Relaxed structures from a DFT study of Zn on Al's site next to a vacancy of N in AlN (P63mc)

They can include metastable forms and reference structures, such as a clean host or a free molecule. Learned potentials proposed many of the starting structures, and made any amorphous part.

A periodic cell (Al149N149Zn, charge +2), relaxed in HSE06:
299
Lattice="15.5237 0 0 -7.7618 13.4439 0 0 0 14.9044" pbc="T T T"
Al 6.207 1.808 -0.001
Al 7.747 4.476 -0.001
Al 0.012 7.163 0.021
Al 9.284 7.165 0.013
Al -3.116 12.577 0.013
Al -3.118 6.765 0.146
Zn -4.928 10.015 0.115
Al -1.208 10.073 0.146
N -0.001 1.794 1.893
N 3.105 1.793 1.892
N 6.212 1.793 1.896
N 9.315 1.792 1.893
N 12.419 1.795 1.893
N -1.554 4.492 1.892
N 1.55 4.483 1.894
N 4.656 4.482 1.894
N 7.762 4.479 1.896
N 10.869 4.491 1.893
N -3.1 7.17 1.912
N -0.003 7.172 1.91
N 3.102 7.171 1.894
N 6.209 7.17 1.892
N 9.315 7.167 1.909
N -1.55 9.855 1.912
N 1.542 9.855 1.892
N 4.655 9.859 1.893
N 7.77 9.852 1.894
N -6.2 12.544 1.894
N -3.102 12.548 1.909
N -0.008 12.541 1.893
N 3.103 12.547 1.893
N 6.212 12.546 1.891
N -4.638 9.848 2.029
Al 1.554 0.897 2.481
Al 4.656 0.908 2.486
Al 7.761 0.904 2.487
Al 10.868 0.895 2.484
Al 13.972 0.893 2.481
Al 0.007 3.58 2.487
Al 3.106 3.585 2.482
Al 6.207 3.587 2.484
Al 9.307 3.582 2.487
Al 12.418 3.579 2.488
Al -1.523 6.26 2.533
Al 1.565 6.266 2.49
Al 4.658 6.273 2.482
Al 7.751 6.27 2.486
Al 10.833 6.266 2.531
Al 0.026 8.944 2.533
Al -3.108 8.964 2.534
Al 3.113 8.96 2.487
Al 6.21 8.961 2.481
Al 9.308 8.954 2.522
Al 7.765 11.649 2.478
Al -4.653 11.661 2.522
Al -1.562 11.685 2.531
Al 1.557 11.655 2.488
Al 4.66 11.652 2.481
N 1.552 0.898 4.377
N 4.658 0.898 4.381
N 7.762 0.894 4.379
N 10.866 0.896 4.378
N 13.97 0.897 4.376
N -0.002 3.588 4.379
N 3.103 3.587 4.377
N 6.209 3.585 4.379
N 9.316 3.586 4.379
N 12.419 3.586 4.379
N -1.555 6.275 4.41
N 1.551 6.275 4.383
N 4.655 6.274 4.377
N 7.761 6.272 4.381
N 10.873 6.277 4.409
N -3.087 8.953 4.42
N -0.002 8.964 4.41
N 3.101 8.963 4.379
N 6.207 8.962 4.377
N 9.311 8.958 4.416
N -1.552 11.644 4.409
N -4.655 11.657 4.416
N 1.552 11.651 4.379
N 4.656 11.652 4.376
N 7.762 11.651 4.376
Al -0.001 1.791 4.965
Al 3.103 1.796 4.965
Al 6.21 1.796 4.968
Al 9.316 1.792 4.967
Al 12.419 1.788 4.967
Al -1.552 4.468 4.979
Al 1.554 4.479 4.969
Al 4.656 4.482 4.965
Al 7.759 4.479 4.968
Al 10.867 4.47 4.977
Al -3.103 7.169 5.015
Al 0.01 7.164 4.989
Al 3.108 7.17 4.969
Al 6.206 7.17 4.965
Al 9.302 7.165 4.984
Al -4.656 9.858 4.985
Al -1.55 9.858 5.015
Al 1.564 9.865 4.979
Al 4.658 9.861 4.965
Al 7.751 9.864 4.97
Al 3.108 12.549 4.967
Al 6.208 12.548 4.963
Al -6.219 12.554 4.97
Al -3.107 12.561 4.984
Al 0.01 12.553 4.977
N -0.003 1.794 6.861
N 3.103 1.795 6.861
N 6.211 1.794 6.863
N 9.315 1.792 6.863
N 12.418 1.792 6.863
N -1.554 4.476 6.87
N 1.551 4.481 6.865
N 4.656 4.482 6.862
N 7.761 4.479 6.863
N 10.867 4.474 6.868
N -3.104 7.176 6.923
N 0.004 7.168 6.877
N 3.104 7.171 6.865
N 6.206 7.17 6.861
N 9.308 7.163 6.873
N -4.649 9.854 6.905
N -1.558 9.855 6.923
N 1.556 9.863 6.87
N 4.654 9.861 6.861
N 7.753 9.863 6.863
N 3.104 12.548 6.863
N 6.206 12.55 6.859
N -6.218 12.553 6.863
N -3.102 12.556 6.873
N 0.006 12.551 6.868
Al 1.55 0.903 7.446
Al 7.763 0.903 7.45
Al 10.867 0.896 7.449
Al 13.97 0.895 7.448
Al 3.106 3.586 7.449
Al 6.207 3.587 7.448
Al 9.309 3.581 7.45
Al 4.657 6.273 7.449
Al 10.849 6.258 7.448
Al 6.202 8.962 7.446
Al 9.293 8.958 7.436
Al -4.664 11.672 7.436
Al -1.548 11.675 7.448
Al 4.657 11.653 7.448
Al 7.754 11.656 7.447
Al 4.656 0.91 7.45
Al 0.004 3.58 7.452
Al 12.418 3.578 7.455
Al -1.537 6.259 7.453
Al 1.562 6.268 7.455
Al 7.75 6.268 7.45
Al -3.109 8.965 7.499
Al 0.02 8.957 7.453
Al 3.111 8.962 7.452
Al 1.558 11.656 7.455
N 1.55 0.907 9.342
N 4.656 0.907 9.345
N 7.762 0.904 9.347
N 10.866 0.896 9.348
N 13.97 0.897 9.346
N 0.004 3.583 9.35
N 3.105 3.587 9.346
N 6.206 3.587 9.345
N 9.308 3.581 9.347
N -1.534 6.256 9.349
N 4.655 6.273 9.346
N 7.752 6.27 9.345
N 10.847 6.254 9.342
N 0.024 8.956 9.349
N 3.108 8.961 9.35
N 6.199 8.959 9.342
N 9.285 8.955 9.33
N -4.665 11.681 9.33
N -1.545 11.678 9.342
N 4.656 11.652 9.346
N 7.758 11.654 9.343
N 12.418 3.584 9.354
N 1.556 6.272 9.352
N 1.553 11.653 9.354
N -3.108 8.965 9.512
Al -0.002 1.791 9.931
Al 3.102 1.799 9.932
Al 6.207 1.8 9.931
Al 9.315 1.792 9.93
Al 12.419 1.787 9.934
Al -1.545 4.459 9.936
Al 1.557 4.478 9.933
Al 4.656 4.482 9.931
Al 7.754 4.479 9.931
Al 10.855 4.46 9.934
Al -3.109 7.072 9.876
Al 0.014 7.162 9.934
Al 3.11 7.168 9.934
Al 6.203 7.169 9.932
Al 9.295 7.163 9.923
Al -4.756 9.916 9.873
Al -1.469 9.911 9.876
Al 1.575 9.863 9.936
Al 4.658 9.861 9.931
Al 7.736 9.863 9.926
Al 6.206 12.55 9.932
Al -6.227 12.568 9.926
Al -3.108 12.568 9.923
Al 0.013 12.568 9.934
Al 3.11 12.55 9.934
Al -3.121 8.972 11.706
N -0.003 1.794 11.828
N 3.104 1.794 11.831
N 6.208 1.795 11.828
N 9.316 1.792 11.828
N 12.418 1.793 11.834
N -1.553 4.483 11.838
N 1.551 4.484 11.833
N 4.655 4.482 11.829
N 7.759 4.481 11.828
N 10.864 4.479 11.835
N -3.109 7.148 11.811
N -0.006 7.173 11.838
N 3.102 7.17 11.833
N 6.208 7.17 11.831
N 9.313 7.164 11.816
N -4.694 9.88 11.794
N -1.536 9.874 11.811
N 1.55 9.859 11.838
N 4.654 9.861 11.828
N 7.752 9.862 11.818
N 3.104 12.548 11.834
N 6.207 12.549 11.831
N -6.217 12.555 11.818
N -3.1 12.551 11.816
N 0 12.55 11.835
Al 1.55 0.9 12.413
Al 4.656 0.904 12.416
Al 7.76 0.908 12.407
Al 10.866 0.896 12.414
Al 13.972 0.895 12.415
Al 0.007 3.58 12.41
Al 3.107 3.586 12.415
Al 6.205 3.588 12.414
Al 9.304 3.581 12.407
Al 12.417 3.58 12.412
Al -1.548 6.27 12.399
Al 1.558 6.271 12.417
Al 4.657 6.272 12.415
Al 7.755 6.271 12.416
Al 10.847 6.269 12.397
Al 0.006 8.961 12.399
Al 3.113 8.959 12.41
Al 6.205 8.962 12.413
Al 9.292 8.953 12.408
Al -4.66 11.676 12.408
Al -1.558 11.671 12.397
Al 1.556 11.656 12.412
Al 4.659 11.651 12.415
Al 7.761 11.652 12.411
N 1.548 0.915 14.311
N 4.668 0.91 14.316
N 7.762 0.915 14.308
N 10.864 0.898 14.314
N 13.972 0.898 14.314
N 0.011 3.582 14.309
N 3.105 3.59 14.313
N 6.204 3.588 14.313
N 9.298 3.576 14.308
N 12.417 3.592 14.32
N -1.547 6.273 14.311
N 1.544 6.279 14.319
N 4.653 6.271 14.313
N 7.755 6.257 14.316
N 10.848 6.256 14.307
N 9.228 8.893 14.268
N 0.004 8.959 14.311
N 3.113 8.954 14.309
N 6.191 8.957 14.311
N 1.545 11.649 14.32
N 7.768 11.648 14.314
N -1.546 11.676 14.307
N 4.656 11.65 14.314
N -4.64 11.761 14.268
Al 0.001 1.789 14.901
Al 3.106 1.799 14.898
Al 9.315 1.792 14.902
Al 12.42 1.783 14.902
Al -1.524 4.428 14.903
Al 10.832 4.426 14.902
Al 1.562 4.479 14.903
Al 4.656 4.482 14.901
Al 3.111 7.163 14.903
Al 6.205 7.166 14.898
Al 7.734 9.847 14.894
Al 1.613 9.861 14.903
Al 4.661 9.86 14.901
Al 6.213 12.546 14.898
Al -6.213 12.578 14.894
Al 0.03 12.605 14.902
Al 3.114 12.551 14.902

A periodic cell (Al149N149Zn, charge +1, net moment 1 μB), relaxed in HSE06:
299
Lattice="15.5237 0 0 -7.7618 13.4439 0 0 0 14.9044" pbc="T T T"
Al -0.002 1.793 0
Al 6.21 1.801 0.001
Al 9.315 1.792 0
Al 12.419 1.787 0
Al -1.545 4.458 0.004
Al 1.556 4.48 0
Al 4.657 4.481 -0.001
Al 7.755 4.476 0.001
Al 10.856 4.46 0.003
Al 0.009 7.165 0.013
Al 3.108 7.167 0
Al 9.292 7.169 0.008
Al 1.576 9.864 0.004
Al 4.656 9.86 0
Al 3.109 12.55 0
Al -3.115 12.567 0.008
Al 0.013 12.567 0.003
Al -3.109 7.01 0.063
Zn -4.79 9.935 0.067
Al -1.416 9.942 0.063
N -0.001 1.794 1.896
N 3.105 1.793 1.895
N 6.211 1.793 1.899
N 9.315 1.792 1.896
N 12.419 1.794 1.896
N -1.553 4.486 1.898
N 1.551 4.482 1.897
N 4.657 4.481 1.896
N 7.762 4.479 1.899
N 10.868 4.486 1.898
N -3.1 7.173 1.904
N -0.001 7.171 1.904
N 3.103 7.17 1.897
N 6.209 7.169 1.895
N 9.315 7.166 1.905
N -1.553 9.853 1.904
N 1.548 9.857 1.898
N 4.655 9.859 1.896
N 7.767 9.854 1.897
N -6.203 12.545 1.897
N -3.102 12.549 1.905
N -0.004 12.543 1.898
N 3.103 12.547 1.896
N 6.211 12.546 1.895
N -4.641 9.849 2.028
Al 1.553 0.895 2.482
Al 4.657 0.902 2.486
Al 7.761 0.9 2.486
Al 10.867 0.896 2.485
Al 13.972 0.894 2.483
Al 0.003 3.582 2.486
Al 3.106 3.584 2.483
Al 6.208 3.586 2.485
Al 9.311 3.583 2.486
Al 12.418 3.582 2.487
Al -1.538 6.265 2.509
Al 1.559 6.269 2.488
Al 4.658 6.273 2.483
Al 7.757 6.271 2.486
Al 10.85 6.27 2.506
Al -3.106 8.963 2.524
Al 0.014 8.953 2.509
Al 3.109 8.961 2.487
Al 6.211 8.962 2.482
Al 9.312 8.957 2.509
Al 7.766 11.649 2.48
Al -4.654 11.655 2.509
Al -1.558 11.667 2.506
Al 1.555 11.653 2.488
Al 4.659 11.651 2.483
N 1.551 0.898 4.379
N 4.658 0.898 4.383
N 7.762 0.895 4.382
N 10.866 0.896 4.381
N 13.97 0.897 4.379
N -0.001 3.586 4.382
N 3.104 3.586 4.38
N 6.209 3.585 4.381
N 9.315 3.585 4.382
N 12.419 3.585 4.382
N -1.553 6.273 4.396
N 1.551 6.274 4.384
N 4.656 6.274 4.38
N 7.761 6.271 4.383
N 10.872 6.276 4.396
N -3.088 8.953 4.414
N 0 8.963 4.396
N 3.103 8.962 4.382
N 6.207 8.962 4.379
N 9.308 8.957 4.408
N -1.552 11.646 4.396
N -4.656 11.66 4.408
N 1.552 11.651 4.382
N 4.656 11.651 4.379
N 7.762 11.651 4.38
Al -0.001 1.792 4.966
Al 3.103 1.794 4.966
Al 6.21 1.795 4.968
Al 9.315 1.792 4.968
Al 12.419 1.79 4.968
Al -1.552 4.474 4.974
Al 1.553 4.479 4.969
Al 4.656 4.481 4.967
Al 7.76 4.48 4.968
Al 10.867 4.475 4.972
Al -3.102 7.167 4.996
Al 0.005 7.167 4.979
Al 3.107 7.17 4.969
Al 6.207 7.17 4.966
Al 9.307 7.166 4.977
Al -4.657 9.858 4.969
Al -1.549 9.858 4.996
Al 1.559 9.862 4.974
Al 4.657 9.86 4.966
Al 7.755 9.861 4.97
Al 3.107 12.548 4.968
Al 6.209 12.548 4.965
Al -6.215 12.552 4.97
Al -3.105 12.555 4.977
Al 0.005 12.55 4.972
N -0.002 1.794 6.863
N 3.104 1.794 6.863
N 6.211 1.793 6.865
N 9.315 1.792 6.865
N 12.418 1.792 6.865
N -1.553 4.479 6.869
N 1.551 4.481 6.866
N 4.656 4.482 6.864
N 7.761 4.479 6.865
N 10.867 4.477 6.867
N -3.104 7.17 6.898
N 0.002 7.169 6.873
N 3.104 7.17 6.866
N 6.207 7.17 6.863
N 9.311 7.164 6.871
N -4.653 9.856 6.882
N -1.553 9.858 6.898
N 1.554 9.86 6.869
N 4.655 9.86 6.863
N 7.755 9.861 6.866
N 0.003 12.549 6.867
N 3.104 12.548 6.865
N 6.206 12.549 6.862
N -6.215 12.552 6.866
N -3.102 12.553 6.871
Al 1.55 0.9 7.449
Al 13.971 0.896 7.45
Al 10.857 6.264 7.45
Al 6.205 8.962 7.449
Al 9.303 8.96 7.439
Al -4.661 11.662 7.439
Al -1.549 11.664 7.45
Al 4.657 11.652 7.45
Al 7.757 11.654 7.448
Al 4.656 0.904 7.45
Al 7.762 0.9 7.451
Al 10.867 0.896 7.451
Al 0.002 3.582 7.452
Al 3.105 3.585 7.451
Al 6.208 3.586 7.45
Al 9.311 3.582 7.451
Al 12.418 3.581 7.454
Al -1.544 6.265 7.453
Al 1.558 6.27 7.454
Al 4.657 6.273 7.451
Al 7.754 6.27 7.45
Al -3.108 8.964 7.471
Al 0.011 8.959 7.453
Al 3.108 8.962 7.452
Al 1.556 11.654 7.454
N 1.551 0.903 9.345
N 4.656 0.903 9.346
N 7.762 0.899 9.349
N 10.866 0.896 9.35
N 13.97 0.897 9.348
N 3.104 3.586 9.349
N 6.208 3.586 9.348
N 9.311 3.583 9.349
N 4.655 6.273 9.349
N 7.755 6.271 9.346
N 10.858 6.264 9.347
N 6.203 8.96 9.345
N 9.3 8.959 9.338
N -4.662 11.665 9.338
N -1.548 11.664 9.347
N 4.656 11.652 9.348
N 7.758 11.653 9.343
N 0.001 3.585 9.35
N 12.418 3.584 9.353
N -1.544 6.266 9.352
N 1.554 6.273 9.352
N -3.107 8.964 9.42
N 0.011 8.959 9.352
N 3.105 8.962 9.35
N 1.552 11.652 9.353
Al -0.001 1.792 9.934
Al 3.103 1.795 9.934
Al 6.208 1.796 9.934
Al 9.314 1.792 9.934
Al 12.419 1.789 9.935
Al -1.549 4.469 9.936
Al 1.554 4.479 9.935
Al 4.656 4.481 9.934
Al 7.758 4.48 9.934
Al 10.861 4.47 9.935
Al -3.108 7.126 9.894
Al 0.008 7.165 9.934
Al 3.108 7.169 9.935
Al 6.206 7.17 9.934
Al 9.303 7.166 9.925
Al -4.704 9.886 9.892
Al -1.516 9.883 9.894
Al 1.564 9.862 9.936
Al 4.657 9.86 9.934
Al 7.747 9.862 9.927
Al 3.107 12.549 9.935
Al 6.207 12.549 9.934
Al -6.22 12.558 9.927
Al -3.107 12.559 9.925
Al 0.007 12.558 9.935
N -0.003 1.795 11.831
N 3.104 1.793 11.833
N 6.21 1.794 11.831
N 9.315 1.792 11.833
N 12.418 1.793 11.834
N -1.554 4.483 11.837
N 1.551 4.482 11.834
N 4.656 4.482 11.832
N 7.761 4.48 11.831
N 10.866 4.481 11.836
N -3.108 7.154 11.826
N -0.003 7.172 11.836
N 3.103 7.17 11.834
N 6.208 7.17 11.833
N 9.313 7.164 11.817
N -4.683 9.874 11.813
N -1.54 9.869 11.826
N 1.55 9.859 11.837
N 4.653 9.86 11.831
N 7.753 9.862 11.819
N 0 12.548 11.836
N 3.104 12.548 11.834
N 6.207 12.549 11.832
N -6.217 12.553 11.819
N -3.1 12.551 11.817
Al -3.117 8.97 12.019
Al 1.549 0.898 12.418
Al 4.657 0.901 12.419
Al 7.761 0.902 12.416
Al 10.866 0.896 12.418
Al 13.971 0.895 12.419
Al 0.003 3.582 12.417
Al 3.106 3.585 12.419
Al 6.207 3.586 12.418
Al 9.308 3.582 12.416
Al 12.417 3.581 12.418
Al -1.543 6.267 12.411
Al 1.557 6.271 12.419
Al 4.657 6.273 12.419
Al 7.757 6.271 12.419
Al 10.847 6.268 12.409
Al 0.01 8.958 12.411
Al 3.109 8.962 12.417
Al 6.206 8.964 12.418
Al 9.29 8.953 12.416
Al -4.661 11.677 12.416
Al -1.557 11.671 12.409
Al 1.555 11.655 12.418
Al 4.658 11.652 12.419
Al 7.761 11.652 12.415
N 1.546 0.911 14.315
N 4.668 0.909 14.317
N 7.761 0.9 14.316
N 10.865 0.897 14.317
N 13.97 0.897 14.317
N 0.001 3.589 14.316
N 3.104 3.588 14.316
N 6.208 3.586 14.316
N 9.311 3.583 14.316
N 12.418 3.588 14.32
N -1.551 6.278 14.314
N 1.547 6.277 14.319
N 4.654 6.272 14.316
N 7.756 6.258 14.317
N 10.864 6.276 14.312
N 9.234 8.9 14.273
N -0.003 8.959 14.314
N 3.101 8.96 14.316
N 6.194 8.96 14.315
N 7.765 11.649 14.315
N -1.556 11.652 14.312
N 1.549 11.65 14.32
N 4.655 11.651 14.317
N -4.643 11.752 14.273
Al 3.105 1.795 14.901
Al 6.208 7.168 14.901
Al 7.75 9.85 14.899
Al 6.213 12.545 14.902
Al -6.208 12.562 14.899

A periodic cell (Al149N149Zn), relaxed in HSE06:
299
Lattice="15.5237 0 0 -7.7618 13.4439 0 0 0 14.9044" pbc="T T T"
Al -0.001 1.793 0
Al 6.211 1.796 0.002
Al 9.315 1.792 0
Al 12.419 1.791 0
Al -1.555 4.479 0.002
Al 1.553 4.481 0
Al 4.657 4.481 -0.001
Al 7.759 4.478 0.002
Al 10.866 4.481 0.002
Al -3.11 7.156 0.006
Al 0.002 7.169 0.005
Al 3.105 7.17 0.001
Al 9.3 7.173 0.001
Al -1.543 9.87 0.006
Al 1.553 9.862 0.002
Al 4.656 9.859 0
Al 0 12.548 0.002
Al 3.106 12.548 0
Al -3.115 12.558 0
N -0.001 1.794 1.898
N 3.105 1.793 1.897
N 6.211 1.793 1.9
N 9.315 1.792 1.898
N 12.418 1.794 1.898
N -1.554 4.485 1.898
N 1.551 4.482 1.898
N 4.657 4.481 1.898
N 7.762 4.479 1.9
N 10.868 4.485 1.898
N -3.101 7.178 1.889
N 0 7.17 1.899
N 3.103 7.17 1.898
N 6.209 7.169 1.897
N 9.313 7.165 1.9
N -1.558 9.851 1.889
N 1.549 9.858 1.898
N 4.655 9.859 1.898
N 7.765 9.856 1.898
N -6.206 12.546 1.898
N -0.003 12.544 1.898
N 3.103 12.547 1.898
N 6.21 12.547 1.897
N -3.101 12.551 1.9
N -4.64 9.848 2.008
Al 1.553 0.892 2.48
Al 4.657 0.896 2.484
Al 7.761 0.896 2.484
Al 10.867 0.896 2.484
Al 13.972 0.895 2.483
Al 0 3.584 2.485
Al 3.105 3.584 2.483
Al 6.209 3.585 2.485
Al 9.314 3.585 2.484
Al 12.418 3.585 2.485
Al -1.549 6.273 2.488
Al 1.555 6.272 2.487
Al 4.658 6.274 2.483
Al 7.761 6.273 2.484
Al 10.861 6.278 2.486
Al -3.108 8.964 2.513
Al 0.002 8.96 2.488
Al 3.105 8.962 2.485
Al 6.213 8.963 2.48
Al 9.322 8.963 2.487
Al -4.654 11.644 2.487
Al 7.767 11.648 2.48
Al -1.559 11.653 2.486
Al 1.552 11.651 2.485
Al 4.659 11.651 2.483
N 1.551 0.899 4.38
N 4.659 0.898 4.383
N 7.762 0.895 4.382
N 10.866 0.896 4.382
N 13.97 0.897 4.381
N -0.001 3.586 4.382
N 3.104 3.586 4.381
N 6.209 3.585 4.383
N 9.315 3.585 4.382
N 12.419 3.585 4.383
N -1.553 6.273 4.384
N 1.551 6.274 4.384
N 4.656 6.274 4.381
N 7.761 6.271 4.383
N 10.871 6.275 4.383
N -3.088 8.953 4.408
N 0.001 8.963 4.384
N 3.103 8.962 4.382
N 6.206 8.962 4.38
N 9.306 8.956 4.394
N -1.551 11.647 4.383
N -4.656 11.661 4.394
N 1.552 11.651 4.383
N 4.656 11.651 4.381
N 7.761 11.651 4.381
Al 0 1.792 4.966
Al 3.104 1.792 4.966
Al 6.21 1.793 4.968
Al 9.314 1.792 4.968
Al 12.419 1.792 4.968
Al -1.552 4.48 4.97
Al 1.552 4.481 4.969
Al 4.656 4.481 4.968
Al 7.761 4.481 4.968
Al 10.867 4.481 4.969
Al -3.102 7.166 4.982
Al 0 7.17 4.972
Al 3.105 7.17 4.969
Al 6.209 7.17 4.966
Al 9.312 7.169 4.97
Al -4.657 9.858 4.953
Al -1.548 9.858 4.982
Al 1.554 9.859 4.97
Al 4.657 9.859 4.966
Al 7.76 9.858 4.967
Al -6.21 12.549 4.967
Al -3.105 12.549 4.97
Al 0 12.547 4.969
Al 3.105 12.547 4.968
Al 6.21 12.547 4.965
N -0.002 1.794 6.865
N 3.104 1.794 6.864
N 6.21 1.793 6.866
N 9.314 1.792 6.866
N 12.418 1.793 6.866
N -1.553 4.482 6.869
N 1.551 4.482 6.867
N 4.656 4.481 6.866
N 7.762 4.48 6.865
N 10.867 4.48 6.867
N -3.104 7.167 6.878
N -0.001 7.17 6.871
N 3.104 7.17 6.867
N 6.208 7.17 6.864
N 9.315 7.166 6.869
N -4.656 9.858 6.862
N -1.549 9.859 6.878
N 1.551 9.858 6.869
N 4.655 9.859 6.865
N 7.758 9.859 6.866
N -6.212 12.55 6.866
N -3.101 12.549 6.869
N 0.001 12.548 6.867
N 3.104 12.548 6.866
N 6.207 12.549 6.864
Al 1.552 0.897 7.45
Al 7.759 6.273 7.45
Al 6.208 8.962 7.45
Al 9.313 8.963 7.444
Al -4.659 11.651 7.444
Al 7.76 11.652 7.448
Al 4.657 0.898 7.45
Al 7.762 0.897 7.452
Al 10.866 0.896 7.452
Al 13.971 0.896 7.451
Al 0 3.584 7.453
Al 3.105 3.585 7.452
Al 6.209 3.585 7.451
Al 9.313 3.584 7.452
Al 12.418 3.584 7.453
Al -1.552 6.272 7.458
Al 1.553 6.273 7.453
Al 4.657 6.274 7.452
Al 10.865 6.271 7.455
Al -3.108 8.964 7.451
Al 0.002 8.962 7.458
Al 3.105 8.963 7.453
Al -1.551 11.654 7.455
Al 1.553 11.652 7.453
Al 4.657 11.651 7.451
N 1.551 0.899 9.346
N 4.656 0.899 9.346
N 13.97 0.897 9.349
N 3.104 3.586 9.35
N 6.208 3.585 9.349
N 4.656 6.274 9.35
N 7.758 6.272 9.346
N 6.206 8.961 9.346
N 9.313 8.962 9.344
N -4.658 11.652 9.344
N 4.656 11.651 9.349
N 7.759 11.653 9.343
N 7.761 0.896 9.35
N 10.866 0.896 9.351
N -0.001 3.586 9.351
N 9.314 3.585 9.35
N 12.418 3.585 9.352
N -1.553 6.274 9.358
N 1.551 6.274 9.351
N 10.867 6.272 9.353
N -3.106 8.963 9.358
N -0.001 8.963 9.358
N 3.103 8.963 9.351
N -1.551 11.651 9.353
N 1.552 11.651 9.352
Al 0 1.792 9.936
Al 3.104 1.793 9.936
Al 6.208 1.793 9.935
Al 9.314 1.793 9.936
Al 12.419 1.791 9.936
Al -1.553 4.479 9.938
Al 1.552 4.48 9.936
Al 4.657 4.481 9.936
Al 7.76 4.482 9.935
Al 10.865 4.479 9.937
Al -3.108 7.169 9.929
Al 0.002 7.169 9.938
Al 3.105 7.17 9.936
Al 6.209 7.17 9.936
Al 9.31 7.17 9.929
Al -4.665 9.863 9.927
Al -1.553 9.862 9.929
Al 1.554 9.86 9.938
Al 4.657 9.859 9.936
Al 7.758 9.86 9.93
Al -6.213 12.549 9.93
Al 0 12.549 9.937
Al 3.105 12.548 9.936
Al 6.209 12.547 9.936
Al -3.107 12.551 9.929
N -0.002 1.794 11.833
N 3.104 1.792 11.833
N 6.21 1.793 11.832
N 9.314 1.792 11.834
N 12.418 1.793 11.835
N -1.555 4.484 11.837
N 1.551 4.482 11.835
N 4.656 4.482 11.834
N 7.761 4.48 11.832
N 10.867 4.482 11.836
N -3.108 7.175 11.847
N -0.001 7.171 11.836
N 3.103 7.17 11.835
N 6.209 7.17 11.834
N 9.312 7.163 11.819
N -4.661 9.86 11.834
N -1.558 9.858 11.847
N 1.548 9.859 11.837
N 4.654 9.859 11.833
N 7.757 9.862 11.821
N -0.001 12.547 11.836
N 3.103 12.547 11.835
N 6.208 12.548 11.833
N -6.215 12.55 11.821
N -3.1 12.552 11.819
Al 1.551 0.893 12.422
Al 4.657 0.897 12.421
Al 7.76 0.898 12.419
Al 10.866 0.896 12.42
Al 13.971 0.895 12.42
Al 0 3.584 12.42
Al 3.105 3.584 12.421
Al 6.209 3.585 12.42
Al 9.312 3.585 12.419
Al 12.417 3.584 12.421
Al -1.549 6.273 12.419
Al 1.554 6.272 12.421
Al 4.658 6.274 12.421
Al 7.761 6.273 12.421
Al 10.853 6.274 12.416
Al -3.117 8.969 12.364
Al 0.002 8.96 12.419
Al 3.105 8.963 12.42
Al 6.211 8.965 12.422
Al 9.301 8.956 12.426
Al 7.764 11.65 12.418
Al -4.658 11.666 12.426
Al -1.559 11.662 12.416
Al 1.552 11.653 12.421
Al 4.658 11.651 12.42
N 1.547 0.904 14.318
N 4.667 0.909 14.317
N 7.762 0.894 14.318
N 10.866 0.896 14.318
N 13.969 0.897 14.318
N -0.004 3.591 14.319
N 3.103 3.587 14.318
N 6.209 3.585 14.318
N 9.315 3.586 14.318
N 12.418 3.587 14.319
N -1.558 6.285 14.317
N 1.549 6.276 14.319
N 4.654 6.274 14.318
N 7.755 6.258 14.317
N 10.869 6.283 14.315
N 9.251 8.907 14.281
N -0.013 8.961 14.317
N 3.097 8.963 14.319
N 6.2 8.963 14.318
N -1.559 11.644 14.315
N 7.764 11.65 14.316
N -4.641 11.733 14.281
N 1.549 11.651 14.319
N 4.655 11.652 14.318
Al 3.105 1.79 14.901
Al 6.211 7.171 14.901
Zn -4.6 9.825 14.895
Al 7.774 9.851 14.9
Al -6.197 12.541 14.9
Al 6.215 12.544 14.903
